Relaxed structures: Fm-3m Cu(110) on P42/nmc HfO2(100)

2 cells of Cu(110) on 1 of HfO2(100), with [001] along [010]; the film is strained by +2.1% and −0.1% in the plane and −0.2% along its normal. The learned potential PET-MAD placed the film on the substrate, for up to three pairs of terminations. DFT then relaxed up to 6 Å on each side of the interface, with the rest of the substrate held and the rest of the film rigid, and the same atoms of each slab alone.

The interface (Cu20Hf11O22), relaxed in r2SCAN+rVV10:
53
Lattice="3.5642 0 0 0 5.1523 0 0 0 44.8" pbc="T T F"
O 1.782 0.911 6.897
O 1.781 3.343 6.963
Hf 3.564 2.046 7.237
Hf 1.782 4.676 8.502
O 0.001 0.693 8.749
O 3.563 3.313 8.796
O 1.78 4.135 10.562
O 1.782 1.568 10.719
Hf 0.002 2.522 10.729
Hf 1.782 0 12.402
O 0 1.038 12.402
O 0 3.615 12.402
O 1.782 1.538 14.184
Hf 0 2.576 14.184
O 1.782 4.114 14.184
Hf 1.782 0 15.966
O 0 1.038 15.966
O 0 3.615 15.966
O 1.782 1.538 17.748
Hf 0 2.576 17.748
O 1.782 4.114 17.748
Hf 1.782 0 19.53
O 0 1.038 19.53
O 0 3.615 19.53
O 1.783 1.554 21.287
Hf 0.001 2.549 21.265
O 1.782 4.133 21.329
O 0 0.954 23.135
O 0 3.547 23.098
Hf 1.782 4.974 23.243
Hf 3.563 2.369 24.762
O 1.782 1.235 24.896
O 1.783 3.733 24.89
Cu 1.78 1.171 26.893
Cu 1.78 3.796 26.866
Cu 3.563 2.485 27.977
Cu 3.563 5.059 28.05
Cu 1.781 1.197 29.295
Cu 1.781 3.77 29.281
Cu 3.563 2.486 30.531
Cu 3.563 5.059 30.552
Cu 1.781 1.198 31.775
Cu 1.781 3.771 31.771
Cu 3.563 2.485 33.032
Cu 3.563 5.061 33.032
Cu 1.78 1.197 34.264
Cu 1.78 3.773 34.264
Cu 3.563 2.486 35.494
Cu 3.563 5.062 35.494
Cu 1.78 1.195 36.789
Cu 1.78 3.771 36.789
Cu 3.561 2.481 37.913
Cu 3.561 5.057 37.913

The strained slab of Fm-3m Cu(110) alone (Cu20), relaxed in r2SCAN+rVV10:
20
Lattice="3.5642 0 0 0 5.1523 0 0 0 25.6" pbc="T T F"
Cu 1.78 1.203 7.265
Cu 1.78 3.779 7.265
Cu 3.562 2.491 8.379
Cu 3.562 5.068 8.379
Cu 1.78 1.204 9.683
Cu 1.78 3.78 9.683
Cu 3.563 2.492 10.921
Cu 3.563 5.068 10.921
Cu 1.78 1.204 12.166
Cu 1.78 3.78 12.166
Cu 3.563 2.492 13.421
Cu 3.563 5.068 13.421
Cu 1.78 1.204 14.653
Cu 1.78 3.78 14.653
Cu 3.563 2.493 15.883
Cu 3.563 5.069 15.883
Cu 1.78 1.202 17.178
Cu 1.78 3.778 17.178
Cu 3.561 2.488 18.302
Cu 3.561 5.064 18.302
